Relaxed surfaces of AgP15 (P-1)

Miller indices refer to the conventional cell with roughly a = 7.1 Å, b = 9.1 Å, c = 11.5 Å, alpha = 100.3°, beta = 97.7°, gamma = 107.3°. A slab's termination, or an adsorbate's site, needn't be the most stable one. Unless it was free, the lattice is the bulk crystal's, which may come from another functional.

A (1-11) slab (4 Ag and 60 P atoms), relaxed in r2SCAN+rVV10 with the first 24 atoms held:
64
Lattice="9.7467 0 0 3.4242 12.6037 0 0 0 23.9672" pbc="T T F"
P 4.243 6.232 9.813
P 10.684 6.557 9.8
P 7.45 6.238 9.851
P 5.848 4.852 10.493
P 2.477 5.168 10.544
P 9.196 5.13 10.572
P 9.046 9.515 11.069
P 12.306 9.54 11.095
P 5.864 9.276 11.167
P 7.361 10.857 11.444
P 10.654 10.986 11.391
P 4.317 10.8 11.484
P 2.645 1.399 12.523
P 5.689 1.456 12.483
P 9.099 1.271 12.576
P 4.142 2.98 12.8
P 0.96 2.742 12.898
P 7.447 2.716 12.872
P 7.529 7.088 13.423
P 10.557 7.126 13.396
P 4.158 7.405 13.474
P 2.556 6.018 14.116
P 9.069 5.699 14.167
P 5.763 6.024 14.154
P 9.175 4.606 7.23
P 2.477 4.66 7.203
P 5.85 4.411 7.267
P 10.674 6.188 7.503
P 4.235 5.902 7.584
P 7.455 5.902 7.594
P 4.298 10.387 8.143
P 7.332 10.43 8.111
P 10.683 10.724 8.196
P 9.08 9.317 8.81
P 5.843 8.986 8.85
P 2.534 9.316 8.857
P 6.033 3.234 9.084
P 2.138 3.531 9.095
P 9.579 3.457 9.138
Ag 4.009 1.876 9.432
P 4.63 11.994 9.639
P 6.936 12.056 9.598
P 10.494 12.291 9.665
Ag 9.094 1.124 9.964
Ag 10.659 11.133 14.003
P 5.376 0.262 14.328
P 12.683 12.569 14.302
P 3.07 0.2 14.369
Ag 5.997 10.38 14.536
P 10.174 8.799 14.829
P 7.868 8.725 14.872
P 3.974 9.022 14.883
P 7.472 2.94 15.11
P 4.163 3.27 15.117
P 0.927 2.94 15.157
P 9.07 1.533 15.771
P 5.708 1.869 15.824
P 2.675 1.826 15.856
P 2.552 6.354 16.373
P 5.771 6.354 16.383
P 9.079 6.068 16.464
P 10.578 7.65 16.737
P 4.157 7.845 16.701
P 7.529 7.596 16.764

A (1-10) slab (4 Ag and 60 P atoms), relaxed in r2SCAN+rVV10 with the first 30 atoms held:
64
Lattice="9.7467 0 0 -3.0963 10.7534 0 0 0 28.4621" pbc="T T F"
P 7.254 1.62 11.806
P 0.879 1.319 11.917
P 3.906 1.339 11.874
P 3.526 3.504 12.303
P 7.062 3.729 12.262
P 1.217 3.468 12.39
P 5.653 0.728 13.046
P 8.86 0.752 13.077
P 2.418 0.475 13.247
P 4.142 8.189 13.393
P -2.3 7.994 13.585
P 0.96 8.029 13.595
P 2.645 6.675 13.928
P 5.689 6.706 13.866
P -0.647 6.59 14.038
P 7.229 3.491 14.424
P 3.937 3.406 14.534
P 0.893 3.375 14.596
P 5.622 2.052 14.867
P 8.882 2.087 14.877
P 2.44 1.892 15.07
P 4.164 9.606 15.215
P -2.277 9.329 15.386
P 0.929 9.353 15.416
P 5.365 6.613 16.073
P -0.479 6.352 16.2
P 3.056 6.577 16.159
P 5.703 8.762 16.545
P 2.676 8.742 16.588
P -0.672 8.461 16.657
P 1.001 7.801 7.063
P 4.322 7.579 7.38
P 7.486 7.592 7.352
P -0.495 6.414 7.873
P 2.526 6.44 7.874
P 5.923 6.254 8.172
P 0.982 9.578 8.573
P -2.257 9.33 8.813
P 4.309 9.319 8.804
P 2.175 6.847 10.026
P 2.524 9.042 10.041
P -0.113 6.774 10.057
P -0.508 8.987 10.078
P 6.1 6.639 10.294
P 5.903 8.801 10.259
Ag 4.036 5.64 11.166
Ag -0.66 5.142 11.887
Ag 7.242 4.939 16.575
Ag 2.546 4.441 17.296
P 0.679 1.28 18.203
P 0.482 3.442 18.168
P 4.058 1.039 18.421
P 7.09 1.094 18.384
P 4.407 3.234 18.436
P 6.696 3.307 18.405
P 8.84 0.751 19.649
P 2.273 0.762 19.658
P 5.6 0.503 19.889
P 0.659 3.827 20.29
P 4.056 3.641 20.589
P 7.077 3.667 20.589
P 2.26 2.502 21.082
P 8.842 2.489 21.11
P 5.581 2.28 21.399

A (2-21) slab (8 Ag and 120 P atoms), relaxed in r2SCAN+rVV10 with the first 64 atoms held:
128
Lattice="9.7467 0 0 0.3278 22.596 0 0 0 29.0224" pbc="T T F"
P 2.945 15.278 12.344
P 8.789 15.564 12.293
P 7.588 18.677 12.288
Ag 0.916 13.812 12.406
P 6.48 15.505 12.366
P 1.147 18.364 12.376
P 4.354 18.379 12.412
P 0.81 9.73 12.704
P 7.529 9.699 12.739
P 4.158 10.019 12.715
P 7.229 0.759 12.799
P 5.95 21.849 12.831
P 9.21 21.881 12.849
P 0.893 0.6 12.933
P 3.937 0.647 12.881
P 2.768 21.64 12.981
P 5.689 4.003 13.143
P 4.142 5.559 13.094
P 2.645 3.957 13.194
P 7.447 5.319 13.226
P 0.96 5.35 13.245
P 9.099 3.845 13.276
P 9.127 17.501 13.336
P 2.752 17.181 13.361
P 6.1 17.47 13.372
P 2.556 8.821 13.664
P 5.763 8.835 13.699
P 0.43 11.694 13.71
P 3.965 11.922 13.731
Ag 5.994 13.388 13.67
P 9.069 8.523 13.787
P 7.867 11.636 13.783
P 5.365 3.31 15.24
P 4.164 6.422 15.235
P 9.267 3.024 15.291
P 3.056 3.251 15.313
P 7.469 6.11 15.323
Ag 7.239 1.558 15.353
P 0.929 6.124 15.359
P 4.133 11.101 15.746
P 4.433 20.041 15.686
P 7.46 20.072 15.651
P 1.062 20.36 15.662
P 2.526 9.595 15.778
P 5.786 9.626 15.796
P 0.841 10.988 15.828
P 9.09 9.386 15.928
P 7.544 10.942 15.88
P 1.046 15.901 16.041
P 2.593 14.345 16.09
P 9.295 14.299 16.141
P 6.003 14.186 16.223
P 4.35 15.661 16.173
P 7.611 15.692 16.192
P 9.075 4.927 16.308
P 2.676 5.215 16.319
P 5.703 5.246 16.283
Ag 2.569 1.133 16.617
P 2.667 19.177 16.646
P 9.207 19.162 16.611
P 5.972 18.864 16.735
P 4.771 21.977 16.73
P 7.08 22.036 16.657
P 0.869 22.263 16.678
P 1.008 6.94 6.906
P 7.492 6.657 7.127
P 4.329 6.639 7.15
P 2.533 5.408 7.31
P 9.258 5.383 7.303
P 5.928 5.145 7.55
P 0.989 8.231 8.847
P 4.314 7.919 8.997
P 7.495 7.926 9.009
P 9.642 5.129 9.501
P 2.184 5.202 9.491
P 6.1 4.933 9.695
P 4.239 22.036 9.739
P 1.204 22.001 9.781
P 7.591 22.338 9.751
P 9.245 7.249 10.131
P 2.53 7.309 10.11
P 7.58 17.799 10.136
P 6.082 16.196 10.24
P 9.129 16.244 10.198
Ag 4.045 3.721 10.275
P 5.907 7.021 10.254
P 2.779 16.024 10.314
P 1.147 17.533 10.282
P 4.374 17.559 10.285
P 5.986 21.122 10.683
P 9.187 21.13 10.731
P 3.517 1.366 10.809
P 7.073 1.61 10.809
Ag 9.095 3.066 10.812
P 2.75 20.812 10.804
P 1.21 1.318 10.857
Ag 4.137 11.879 18.211
P 6.159 13.335 18.214
P 2.276 13.627 18.165
P 9.716 13.58 18.213
P 1.064 16.73 18.219
P 4.373 16.411 18.292
P 7.574 16.419 18.339
Ag 9.188 11.224 18.747
P 2.667 20.008 18.74
P 9.187 19.982 18.737
P 1.035 21.517 18.709
P 7.325 7.925 18.768
P 4.431 21.297 18.824
P 7.478 21.345 18.782
P 0.956 7.636 18.913
P 3.988 7.696 18.892
P 5.981 19.742 18.887
P 2.61 15.541 19.241
P 7.133 10.013 19.327
P 5.969 15.203 19.272
P 9.322 15.505 19.284
P 1.302 9.744 19.531
P 3.591 9.817 19.522
P 5.738 7.019 20.013
P 8.919 7.026 20.025
P 2.497 6.714 20.175
P 7.305 9.8 21.473
P 0.953 9.538 21.713
P 3.974 9.562 21.719
P 5.741 8.289 21.895
P 8.904 8.307 21.872
P 2.478 8.005 22.117

A (001) slab (4 Ag and 60 P atoms), relaxed in r2SCAN+rVV10:
64
Lattice="6.9862 0 0 -2.4852 8.6452 0 0 0 34.3417" pbc="T T F"
P -0.933 6.927 7.165
P 2.85 1.274 7.419
P 4.348 4.072 7.455
P 0.977 0.26 7.933
P 4.123 6.197 7.927
P 2.431 3.28 8.254
P 0.605 6.157 8.728
P 4.361 0.442 8.882
P 5.866 3.314 8.924
P 4.554 6.357 10.108
P -1.447 8.443 10.134
P -0.625 5.055 10.171
P 0.715 7.781 10.195
P 4.615 2.109 10.299
P 2.617 2.962 10.392
Ag 6.606 1.08 11.808
Ag 3.121 4.996 11.767
P 0.087 3.128 13.178
P 5.069 3.983 13.329
P 3.334 1.04 13.448
P 1.671 6.292 13.398
P -0.5 6.96 13.42
P 2.66 8.378 13.433
P 3.86 2.752 14.719
P -1.614 5.636 14.755
P -0.328 8.556 14.916
P 0.33 2.784 15.302
P 1.807 5.788 15.576
P 3.167 8.495 15.597
P 5.42 1.962 16.122
P -0.059 4.791 16.147
P 1.253 7.755 16.394
P 4.199 4.402 17.947
P 2.517 1.55 18.22
P -1.475 7.365 18.195
P 2.285 3.661 18.745
P 3.645 6.369 18.765
P 0.622 0.728 19.04
P 5.78 3.601 19.425
P 4.078 0.76 19.623
P 0.08 6.521 19.587
P 4.603 2.471 20.894
P 2.792 3.779 20.909
P -1.034 5.197 20.922
P 3.782 5.865 20.944
P 0.383 8.174 21.013
P 0.864 0.384 21.164
Ag 1.331 2.431 22.534
Ag 2.331 7.16 22.574
P 5.32 0.549 23.95
P 3.322 1.403 24.043
P 4.737 4.375 24.147
P -0.087 3.714 24.208
P 0.898 5.8 24.234
P -0.909 7.102 24.171
P 2.071 0.198 25.417
P 3.577 3.07 25.459
P 4.847 5.999 25.614
P 5.507 0.231 26.088
P -0.025 3.252 26.409
P 1.329 5.96 26.415
P 5.087 2.237 26.922
P 1.104 8.085 26.887
P -0.601 5.23 27.177

A (1-13) slab (8 Ag and 120 P atoms), relaxed in r2SCAN+rVV10 with the first 64 atoms held:
128
Lattice="9.7467 0 0 -3.0282 21.8101 0 0 0 29.3142" pbc="T T F"
P 0.3 0.958 12.339
P 7.737 0.865 12.353
P 5.932 19.567 12.415
P -0.632 19.823 12.445
P 3.835 1.111 12.508
P 2.628 19.834 12.48
P -0.604 10.631 12.735
Ag 0.787 3.4 12.808
P 2.647 6.489 12.822
P 5.939 6.627 12.838
P -0.763 6.696 12.831
P 0.998 12.155 12.845
P 7.537 12.168 12.809
P 2.744 10.836 12.938
P 5.771 10.883 12.933
P 4.232 12.459 12.955
P -0.61 14.985 13.306
P -2.149 16.56 13.328
P 0.878 16.607 13.323
P 2.625 15.288 13.416
P 4.386 20.747 13.43
P -2.317 20.816 13.423
P 0.975 20.954 13.439
Ag 5.864 2.233 13.453
P 5.831 15.275 13.452
P 4.226 16.813 13.526
P 2.815 4.522 13.753
P 0.994 7.61 13.781
P 4.255 7.62 13.816
P 7.436 7.876 13.846
P 6.351 4.676 13.922
P 8.66 4.768 13.908
P -1.811 17.283 15.406
P 0.498 17.376 15.392
P -0.588 14.175 15.468
P 2.594 14.431 15.498
P 5.854 14.441 15.533
P 4.033 17.529 15.561
P 2.622 5.239 15.788
P 5.873 1.097 15.876
P 9.166 1.235 15.891
P 2.463 1.304 15.884
P 1.017 6.776 15.862
P 4.224 6.763 15.898
Ag 0.985 19.818 15.861
P 5.97 5.444 15.991
P -0.749 5.491 15.986
P 7.458 7.066 16.008
P 2.616 9.593 16.36
P 1.077 11.168 16.381
P 4.104 11.215 16.376
P -0.689 9.883 16.506
P 5.851 9.896 16.47
P 0.909 15.424 16.477
P 7.612 15.355 16.483
P 4.201 15.562 16.492
Ag 6.062 18.651 16.506
P 7.452 11.42 16.579
P 4.221 2.218 16.834
P 3.013 20.94 16.806
P 7.481 2.228 16.869
P 0.916 2.484 16.899
P 6.549 21.094 16.976
P -0.889 21.186 16.962
P 5.65 4.312 6.946
P 8.923 4.624 7.144
P 2.333 4.613 7.184
P 4.121 5.867 7.238
P 7.146 5.899 7.216
P 0.75 6.15 7.497
P 5.675 3.191 8.989
P 2.362 3.485 9.126
P 8.89 3.484 9.1
P 4.463 6.268 9.39
P 6.758 6.34 9.372
P 0.57 6.54 9.604
P -0.608 11.812 9.699
P 2.719 11.996 9.761
P 5.77 12.056 9.764
P 4.14 4.213 10.182
P 7.166 4.28 10.18
P 5.906 20.371 10.23
P 7.396 0.13 10.28
P 0.676 0.174 10.265
P 0.736 4.478 10.274
P -0.596 20.679 10.348
Ag 7.302 8.528 10.409
P 2.597 20.665 10.394
P 4.027 0.4 10.483
Ag 2.627 7.634 10.493
P -0.423 9.901 10.718
P 1 12.955 10.708
P 7.526 12.962 10.701
P 4.221 13.248 10.766
P 3.126 10.069 10.876
P 5.431 10.152 10.874
P 1.418 11.899 18.44
P 3.722 11.982 18.438
P 2.628 8.804 18.548
P -0.678 9.089 18.614
P 5.849 9.096 18.606
P 7.271 12.151 18.596
Ag 4.221 14.417 18.821
P 2.821 21.652 18.831
P 4.251 1.386 18.92
Ag -0.454 13.523 18.905
P 2.48 0.111 19.034
P 9.2 0.068 19.049
P 7.445 1.372 18.966
P 6.112 17.574 19.04
P 0.943 1.68 19.084
P -0.318 17.772 19.134
P 2.708 17.838 19.132
P 1.078 9.995 19.55
P 4.129 10.055 19.553
P 7.456 10.239 19.615
P 6.278 15.512 19.711
P 0.09 15.712 19.942
P 2.385 15.783 19.924
P -2.042 18.567 20.214
P 4.486 18.566 20.188
P 1.173 18.86 20.325
P 6.099 15.902 21.817
P -0.298 16.152 22.098
P 2.728 16.184 22.076
P 4.515 17.439 22.13
P -2.074 17.428 22.171
P 1.198 17.739 22.369

A (-111) slab (6 Ag and 90 P atoms), relaxed in r2SCAN+rVV10 with the first 64 atoms held:
96
Lattice="9.7467 0 0 0.1298 12.2153 0 0 0 35.3918" pbc="T T F"
P 4.142 11.342 12.651
Ag 9.09 7.892 12.834
P 0.96 11.307 12.907
P 7.447 11.272 12.916
P 4.034 1.272 13.504
P 7.339 1.121 13.791
P 0.8 1.156 13.805
P 5.689 10.304 13.811
P 7.062 6.925 13.938
P 2.645 10.309 13.88
P 9.099 10.291 14.018
P 3.526 6.752 14.087
P 1.217 6.764 14.18
P 7.254 4.876 14.614
P 3.906 4.668 14.815
P 0.879 4.673 14.862
P 2.546 1.224 15.125
P 5.573 1.219 15.078
P 8.945 1.017 15.327
P 5.365 11.343 15.76
P 7.229 7.816 15.922
P 3.056 11.355 15.853
P 9.267 11.183 16.003
P 5.653 4.736 16.135
P 8.86 4.772 16.149
P 0.893 7.804 16.129
P 3.937 7.798 16.06
P 2.418 4.62 16.436
P 5.622 6.8 17.034
P 8.882 6.836 17.024
Ag 7.239 10.216 17.106
P 2.44 6.765 17.289
P 7.238 2.073 18.103
Ag 2.569 10.838 18.285
P 0.796 2.003 18.368
P 4.057 2.038 18.358
P 7.26 4.218 18.955
P 0.819 4.067 19.243
P 5.741 1.04 19.332
P 8.785 1.035 19.262
P 4.026 4.102 19.257
P 0.541 9.871 19.389
P 2.449 1.022 19.47
P 6.752 9.698 19.539
P 4.443 9.711 19.632
P 0.734 7.822 20.065
P 4.105 7.619 20.313
P 7.132 7.615 20.266
P 8.8 4.165 20.53
P 5.772 4.17 20.577
P 2.424 3.963 20.778
P 8.462 2.074 21.212
P 6.153 2.086 21.304
P 0.709 10.762 21.374
P 2.617 1.914 21.454
P 7.163 10.744 21.511
P 2.339 7.718 21.601
P 8.879 7.682 21.587
P 4.119 10.75 21.581
P 5.644 7.566 21.888
P 8.848 9.747 22.485
P 2.362 9.782 22.475
Ag 0.589 0.947 22.558
P 5.666 9.711 22.74
P 1.084 7.346 7.462
P 1.058 9.672 7.63
P 7.553 7.351 7.835
P 4.403 7.35 7.875
P 4.383 9.595 7.982
P 7.557 9.618 7.981
P 2.598 6.731 8.935
P 9.33 6.709 8.932
P 2.596 10.113 9.133
P 9.313 10.093 9.191
P 6.002 6.765 9.307
P 5.972 10.06 9.46
P 2.244 8.339 10.421
P 9.709 8.292 10.47
P 6.171 8.347 10.775
Ag 4.102 8.003 12.039
Ag 5.576 0.836 23.352
P 3.508 0.491 24.617
P 9.716 0.546 24.922
P 7.435 0.499 24.971
P 3.836 10.993 25.932
P 3.676 2.073 26.085
P 0.495 10.96 26.201
P 7.212 10.94 26.259
P 0.349 2.13 26.46
P 7.08 2.108 26.457
P 2.251 11.436 27.411
P 5.425 11.459 27.41
P 5.275 1.488 27.517
P 2.126 1.487 27.557
P 8.751 11.381 27.761
P 8.595 1.492 27.93
